Relaxed surfaces of AuBO3 (C2/c)

Miller indices refer to the conventional cell with roughly a = 9.0 Å, b = 4.7 Å, c = 7.1 Å, beta = 130.9°. A slab's termination, or an adsorbate's site, needn't be the most stable one. Unless it was free, the lattice is the bulk crystal's, which may come from another functional.

A (100) slab (6 Au, 6 B and 18 O atoms), relaxed in r2SCAN+rVV10:
30
Lattice="4.6396 0 0 0 6.958 0 0 0 23.003" pbc="T T F"
O 1.601 0.846 7.111
O 3.038 4.325 7.111
Au 0.004 0.009 7.928
B 2.204 1.743 7.92
O 3.632 1.745 7.932
Au 4.636 3.488 7.928
O 1.007 5.224 7.932
B 2.436 5.222 7.92
O 1.6 2.643 8.734
O 3.04 6.122 8.734
O 0.718 0.271 10.69
O 3.922 3.75 10.69
B 0.112 1.169 11.501
O 3.328 1.169 11.501
Au 2.32 2.908 11.501
O 1.311 4.648 11.501
B 4.527 4.648 11.501
Au 2.32 6.387 11.501
O 0.718 2.067 12.313
O 3.922 5.546 12.313
O 3.04 3.174 14.269
O 1.6 6.653 14.269
B 2.204 0.595 15.083
O 3.632 0.593 15.071
Au 0.004 2.329 15.075
O 1.007 4.072 15.071
B 2.436 4.074 15.083
Au 4.636 5.808 15.075
O 1.601 1.492 15.892
O 3.038 4.971 15.892

A (100) slab (10 Au, 10 B and 30 O atoms), relaxed in r2SCAN+rVV10 with the first 14 atoms held:
50
Lattice="4.6396 0 0 0 6.958 0 0 0 30.1636" pbc="T T F"
O 0.718 2.067 12.313
O 3.922 5.546 12.313
O 3.038 3.179 14.271
O 1.602 6.658 14.271
B 2.207 0.598 15.082
O 3.631 0.598 15.082
Au 0 2.338 15.082
O 1.008 4.077 15.082
B 2.432 4.077 15.082
Au 0 5.817 15.082
O 1.602 1.497 15.893
O 3.038 4.976 15.893
O 3.922 2.609 17.851
O 0.718 6.088 17.851
O 1.601 0.846 7.111
O 3.038 4.325 7.111
Au 0.004 0.009 7.928
B 2.204 1.743 7.92
O 3.632 1.745 7.932
Au 4.636 3.488 7.928
O 1.007 5.224 7.932
B 2.436 5.222 7.92
O 1.6 2.643 8.734
O 3.04 6.122 8.734
O 0.718 0.271 10.69
O 3.922 3.75 10.69
B 0.112 1.169 11.501
O 3.328 1.169 11.501
Au 2.32 2.908 11.501
O 1.311 4.648 11.501
B 4.527 4.648 11.501
Au 2.32 6.387 11.501
B 0.112 0.028 18.662
O 3.328 0.028 18.662
Au 2.32 1.767 18.662
O 1.311 3.507 18.662
B 4.527 3.507 18.662
Au 2.32 5.246 18.662
O 0.718 0.926 19.474
O 3.922 4.405 19.474
O 3.04 2.033 21.429
O 1.6 5.512 21.429
Au 0.004 1.188 22.236
O 1.007 2.931 22.232
B 2.436 2.933 22.244
Au 4.636 4.667 22.236
B 2.204 6.412 22.244
O 3.632 6.41 22.232
O 1.601 0.351 23.052
O 3.038 3.83 23.052
